Relaxed structures from a DFT study of the aqueous equilibrium [Ni(H2O)6]²⁺ + CH4N2S ⇌ [Ni(CH4N2S)(H2O)5]²⁺ + H2O; ligand, in any protonation state: thiourea

They can include metastable forms and fragments. Learned potentials proposed many of the starting structures.

A dissolved species (1 C, 14 H, 2 N, 1 Ni, 5 O and 1 S atoms, charge +2, triplet), relaxed in B3LYP-D4 in a continuum of water:
24
pbc="F F F"
Ni -0.543 0.669 -0.389
N 2.428 -2.917 0
C 1.431 -2.058 0.234
N 1.065 -1.821 1.492
S 0.655 -1.305 -1.114
H 2.75 -3.085 -0.948
H 2.88 -3.423 0.759
H 0.252 -1.235 1.688
H 1.54 -2.278 2.268
O -1.287 -0.142 1.412
O -1.642 2.424 0.053
O 1.066 1.449 0.702
O 0.08 1.711 -2.107
O -2.239 0.029 -1.445
H -2.116 -0.638 1.307
H -1.456 0.51 2.113
H -1.242 3.23 -0.313
H -1.77 2.606 0.998
H 1.113 2.419 0.658
H 1.941 1.14 0.415
H 1.017 1.607 -2.34
H -0.414 1.488 -2.913
H -2.471 -0.907 -1.326
H -3.038 0.527 -1.205

A dissolved species (1 C, 14 H, 2 N, 1 Ni, 5 O and 1 S atoms, charge +2, triplet), relaxed in B3LYP-D4 in a continuum of water:
24
pbc="F F F"
Ni -0.096 -0.219 0.918
N -0.114 0.054 -2.565
C 0.905 0.812 -2.158
N 1.422 1.71 -3.002
S 1.595 0.655 -0.582
H -0.497 0.157 -3.503
H -0.458 -0.702 -1.971
H 2.168 2.328 -2.702
H 1.091 1.786 -3.962
O -0.705 -1.765 -0.377
O 0.316 1.318 2.29
O -1.706 0.931 0.216
O 1.284 -1.517 1.828
O -1.447 -0.913 2.396
H -1.59 -2.109 -0.171
H -0.118 -2.539 -0.379
H 1.158 1.795 2.208
H 0.267 1.032 3.217
H -1.645 1.858 0.5
H -1.838 0.967 -0.745
H 1.777 -1.108 2.559
H 1.963 -1.884 1.237
H -1.356 -1.858 2.598
H -2.378 -0.79 2.151

A dissolved species (1 C, 14 H, 2 N, 1 Ni, 5 O and 1 S atoms, charge +2, triplet), relaxed in B3LYP-D4 in a continuum of water:
24
pbc="F F F"
Ni 0.272 0.911 0.053
N -2.026 -2.926 -1.096
C -1.025 -2.119 -0.734
N -0.147 -2.546 0.177
S -0.899 -0.563 -1.47
H -2.093 -3.878 -0.74
H -2.734 -2.606 -1.749
H -0.229 -3.477 0.581
H 0.694 -2 0.37
O -1.283 2.316 -0.087
O 1.322 1.815 -1.528
O 1.217 2.359 1.275
O 1.865 -0.428 0.371
O -0.596 0.21 1.833
H -1.923 2.214 -0.81
H -0.973 3.236 -0.142
H 1.666 1.205 -2.201
H 0.805 2.474 -2.021
H 2.133 2.552 1.017
H 1.261 2.104 2.211
H 2.504 -0.473 -0.36
H 2.388 -0.22 1.163
H -1.476 0.594 1.98
H -0.721 -0.751 1.905

A dissolved species with 12 outer waters (1 C, 38 H, 2 N, 1 Ni, 17 O and 1 S atoms, charge +2, triplet), relaxed in B3LYP-D4 in a continuum of water:
60
pbc="F F F"
Ni -0.7 -0.298 -0.652
N 2.154 -4.052 -0.307
C 1.206 -3.147 -0.039
N 0.939 -2.845 1.228
S 0.353 -2.417 -1.354
H 2.377 -4.294 -1.267
H 2.649 -4.537 0.438
H 0.197 -2.171 1.446
H 1.452 -3.287 1.987
O -1.241 -1.061 1.24
O -1.714 1.494 -0.17
O 1.03 0.489 0.196
O -0.199 0.398 -2.541
O -2.585 -0.955 -1.421
H -2.013 -1.668 1.15
H -1.499 -0.331 1.858
H -1.22 2.317 -0.41
H -1.819 1.543 0.807
H 0.888 1.385 0.564
H 1.772 0.625 -0.458
H 0.21 1.282 -2.698
H -0.85 0.206 -3.252
H -2.929 -1.687 -0.844
H -3.197 -0.215 -1.278
O -0.21 3.728 -0.646
H -0.598 4.613 -0.582
H 0.39 3.621 0.139
O -1.743 1.206 2.596
H -0.905 1.425 3.077
H -2.465 1.323 3.23
O 3.016 1.066 -1.511
H 2.492 1.7 -2.05
H 3.109 0.247 -2.057
O 1.418 3.155 1.392
H 1.145 2.8 2.266
H 2.346 2.848 1.263
O 3.084 -1.34 -2.823
H 2.243 -1.708 -2.473
H 2.949 -1.287 -3.782
O 0.699 1.73 3.667
H 0.864 1.965 4.592
H 1.343 1.016 3.438
O 3.917 1.954 1.012
H 3.732 1.628 0.104
H 3.645 1.213 1.589
O -5.768 -2.615 1.522
H -5.779 -2.228 2.413
H -6.367 -2.052 1.006
O 1.167 2.735 -2.735
H 0.69 3.256 -2.04
H 1.209 3.294 -3.524
O 2.445 -0.037 2.52
H 2.625 -0.951 2.788
H 1.918 -0.096 1.691
O -2.114 -0.713 -4.162
H -2.813 -0.186 -4.578
H -2.47 -0.961 -3.282
O -3.259 -2.74 0.48
H -4.175 -2.705 0.857
H -3.042 -3.679 0.378
